Relaxed structures: Zr3Se4

The outermost plane of Se on both faces of a (001) film of Zr3Se4 was replaced by S or Te. The film has 14 atoms in its cell. They relaxed, at the in-plane lattice that an earlier step gave it.

A (001) film of Zr3Se4, about 12 Å thick, relaxed in PBEsol:
14
Lattice="3.6013 0 0 -1.8007 7.2317 0 0 0 24.1696" pbc="T T F"
Se 1.801 3.547 6.602
Zr 1.801 1.63 8.222
Se 0 6.304 8.666
Zr 1.801 4.419 9.058
Se 0 2.6 9.895
Zr 0 0.041 10.569
Se 1.801 4.835 11.755
Se 1.801 0.82 12.415
Zr 0 5.613 13.601
Se 0 3.055 14.275
Zr 1.801 1.236 15.111
Se 1.801 6.583 15.504
Zr 1.801 4.025 15.948
Se 1.801 2.108 17.568

A (001) film of Zr3Se4, about 12 Å thick, relaxed in r2SCAN:
14
Lattice="3.6013 0 0 -1.8007 7.2317 0 0 0 24.1696" pbc="T T F"
Se 1.801 3.57 6.518
Zr 1.801 1.643 8.14
Se 0 6.319 8.624
Zr 1.801 4.43 8.989
Se 0 2.612 9.825
Zr 0 0.066 10.546
Se 1.801 4.85 11.74
Se 1.801 0.805 12.429
Zr 0 5.589 13.623
Se 0 3.043 14.345
Zr 1.801 1.225 15.181
Se 1.801 6.568 15.546
Zr 1.801 4.012 16.03
Se 1.801 2.085 17.652

A (001) film of Zr3Se4, about 12 Å thick, with S for the outermost Se, relaxed in PBEsol:
14
Lattice="3.6013 0 0 -1.8007 7.2317 0 0 0 23.9654" pbc="T T F"
S 1.801 3.514 6.653
Zr 1.801 1.641 8.131
Se 0 6.309 8.563
Zr 1.801 4.422 8.939
Se 0 2.61 9.808
Zr 0 0.046 10.471
Se 1.801 4.839 11.646
Se 1.801 0.815 12.319
Zr 0 5.609 13.495
Se 0 3.045 14.157
Zr 1.801 1.233 15.027
Se 1.801 6.578 15.403
Zr 1.801 4.014 15.834
S 1.801 2.141 17.312

A (001) film of Zr3Se4, about 12 Å thick, with S for the outermost Se, relaxed in r2SCAN:
14
Lattice="3.6013 0 0 -1.8007 7.2317 0 0 0 23.9654" pbc="T T F"
S 1.801 3.539 6.568
Zr 1.801 1.652 8.049
Se 0 6.322 8.519
Zr 1.801 4.432 8.868
Se 0 2.621 9.737
Zr 0 0.07 10.447
Se 1.801 4.854 11.634
Se 1.801 0.801 12.332
Zr 0 5.585 13.518
Se 0 3.034 14.229
Zr 1.801 1.223 15.097
Se 1.801 6.565 15.446
Zr 1.801 4.003 15.916
S 1.801 2.116 17.397

A (001) film of Zr3Se4, about 12 Å thick, with Te for the outermost Se, relaxed in PBEsol:
14
Lattice="3.6013 0 0 -1.8007 7.2317 0 0 0 23.9654" pbc="T T F"
Te 1.801 3.602 6.236
Zr 1.801 1.61 8.109
Se 0 6.293 8.55
Zr 1.801 4.414 9.002
Se 0 2.584 9.778
Zr 0 0.035 10.448
Se 1.801 4.833 11.67
Se 1.801 0.822 12.295
Zr 0 5.62 13.518
Se 0 3.071 14.188
Zr 1.801 1.241 14.963
Se 1.801 6.593 15.415
Zr 1.801 4.044 15.856
Te 1.801 2.053 17.729

A (001) film of Zr3Se4, about 12 Å thick, with Te for the outermost Se, relaxed in r2SCAN:
14
Lattice="3.6013 0 0 -1.8007 7.2317 0 0 0 23.9654" pbc="T T F"
Te 1.801 3.611 6.143
Zr 1.801 1.621 8.032
Se 0 6.307 8.507
Zr 1.801 4.424 8.939
Se 0 2.595 9.713
Zr 0 0.056 10.428
Se 1.801 4.844 11.656
Se 1.801 0.811 12.31
Zr 0 5.599 13.537
Se 0 3.06 14.252
Zr 1.801 1.231 15.027
Se 1.801 6.579 15.458
Zr 1.801 4.034 15.933
Te 1.801 2.044 17.822
